Relaxed crystal structures

Ca3GeSi2O9 (P-1), relaxed in r2SCAN:
{"group": "P-1", "cell": {"a": 7.141, "b": 7.398, "c": 7.987, "alpha": 103.35, "beta": 95.09, "gamma": 90.45}, "sites": [["Ca", "2i", 0.0323, 0.2564, 0.0067], ["Ca", "2i", 0.2659, 0.9206, 0.7099], ["Ca", "2i", 0.2668, 0.4319, 0.7074], ["Ge", "2i", 0.2279, 0.109, 0.3183], ["Si", "2i", 0.2265, 0.5522, 0.3191], ["Si", "2i", 0.4436, 0.7722, 0.1017], ["O", "2i", 0.0228, 0.0333, 0.1874], ["O", "2i", 0.0334, 0.5671, 0.2013], ["O", "2i", 0.238, 0.1259, 0.5347], ["O", "2i", 0.2305, 0.6358, 0.5229], ["O", "2i", 0.2738, 0.3306, 0.2801], ["O", "2i", 0.2989, 0.7237, 0.9304], ["O", "2i", 0.3323, 0.2362, 0.9064], ["O", "2i", 0.4024, 0.6383, 0.2368], ["O", "2i", 0.4158, 0.9874, 0.2156]]}

SrCa2AlO4F (I4/mcm), relaxed in r2SCAN:
{"group": "I4/mcm", "cell": {"a": 6.477, "c": 10.817}, "sites": [["Sr", "4a", 0, 0, 0.25], ["Ca", "8h", 0.1682, 0.6682, 0], ["Al", "4b", 0, 0.5, 0.25], ["F", "4c", 0, 0, 0], ["O", "16l", 0.1453, 0.6453, 0.6428]]}

Ca5Si2O8F2 (P21/c), relaxed in r2SCAN:
{"group": "P2_1/c", "cell": {"a": 8.762, "b": 5.046, "c": 11.475, "beta": 108.94}, "sites": [["Ca", "2d", 0.5, 0.5, 0], ["Ca", "4e", 0.3071, 0.0027, 0.169], ["Ca", "4e", 0.0774, 0.492, 0.8821], ["Si", "4e", 0.7032, 0.0748, 0.1461], ["O", "4e", 0.7081, 0.2022, 0.0151], ["O", "4e", 0.7052, 0.7529, 0.1481], ["O", "4e", 0.5435, 0.2052, 0.1697], ["O", "4e", 0.8581, 0.2106, 0.2516], ["F", "4e", 0.1079, 0.2771, 0.0593]]}

Ca3Al2Hf2SiO12 (I-42d), relaxed in r2SCAN:
{"group": "I-42d", "cell": {"a": 12.41, "c": 12.466}, "sites": [["Ca", "8c", 0, 0, 0.2512], ["Ca", "8d", 0.1241, 0.25, 0.125], ["Ca", "8d", 0.6257, 0.25, 0.125], ["Hf", "16e", -0.0036, 0.2468, 0.8697], ["Si", "8d", 0.8762, 0.25, 0.125], ["Al", "8d", 0.3743, 0.25, 0.125], ["Al", "4a", 0, 0, 0], ["Al", "4b", 0, 0, 0.5], ["O", "16e", 0.9585, 0.2935, 0.0312], ["O", "16e", 0.0338, 0.1961, 0.7193], ["O", "16e", 0.1564, 0.2061, 0.9198], ["O", "16e", 0.8437, 0.2817, 0.8201], ["O", "16e", 0.0492, 0.4016, 0.842], ["O", "16e", 0.9446, 0.0935, 0.9075]]}

Ca3Al2Hf2SiO12 (I4122), relaxed in r2SCAN:
{"group": "I4_122", "cell": {"a": 12.407, "c": 12.468}, "sites": [["Ca", "4a", 0, 0, 0], ["Ca", "4b", 0, 0, 0.5], ["Ca", "8f", 0.8744, 0.25, 0.125], ["Ca", "8f", 0.3755, 0.25, 0.125], ["Hf", "16g", 0.0021, 0.7482, 0.8749], ["Si", "8f", 0.1256, 0.25, 0.125], ["Al", "8f", 0.6237, 0.25, 0.125], ["Al", "8c", 0, 0, 0.2482], ["O", "16g", 0.9568, 0.7972, 0.0334], ["O", "16g", 0.0319, 0.6998, 0.7218], ["O", "16g", 0.8414, 0.7912, 0.8274], ["O", "16g", 0.1537, 0.7152, 0.9276], ["O", "16g", 0.0517, 0.9041, 0.8448], ["O", "16g", 0.9468, 0.5959, 0.9102]]}

Ca3Al2Sn2SiO12 (I41/acd), no spin, relaxed in r2SCAN:
{"group": "I4_1/acd", "origin": 2, "cell": {"a": 12.41, "c": 12.281}, "sites": [["Ca", "8b", 0, 0.25, 0.125], ["Ca", "16e", 0.125, 0, 0.25], ["Sn", "16c", 0, 0, 0], ["Si", "8a", 0, 0.25, 0.375], ["Al", "16e", 0.3746, 0, 0.25], ["O", "32g", 0.9675, 0.0531, 0.1534], ["O", "32g", 0.1529, 0.9683, 0.0498], ["O", "32g", 0.0479, 0.1582, 0.9581]]}

Ca3Al2Sn2SiO12 (I4122), no spin, relaxed in r2SCAN:
{"group": "I4_122", "cell": {"a": 12.342, "c": 12.416}, "sites": [["Ca", "4a", 0, 0, 0], ["Ca", "4b", 0, 0, 0.5], ["Ca", "8f", 0.8729, 0.25, 0.125], ["Ca", "8f", 0.3763, 0.25, 0.125], ["Sn", "16g", 0.0011, 0.7484, 0.8756], ["Si", "8f", 0.1256, 0.25, 0.125], ["Al", "8f", 0.6234, 0.25, 0.125], ["Al", "8c", 0, 0, 0.248], ["O", "16g", 0.9574, 0.7976, 0.0331], ["O", "16g", 0.0306, 0.6995, 0.7219], ["O", "16g", 0.8419, 0.7903, 0.8277], ["O", "16g", 0.1534, 0.7152, 0.9286], ["O", "16g", 0.0498, 0.9029, 0.846], ["O", "16g", 0.947, 0.597, 0.9103]]}
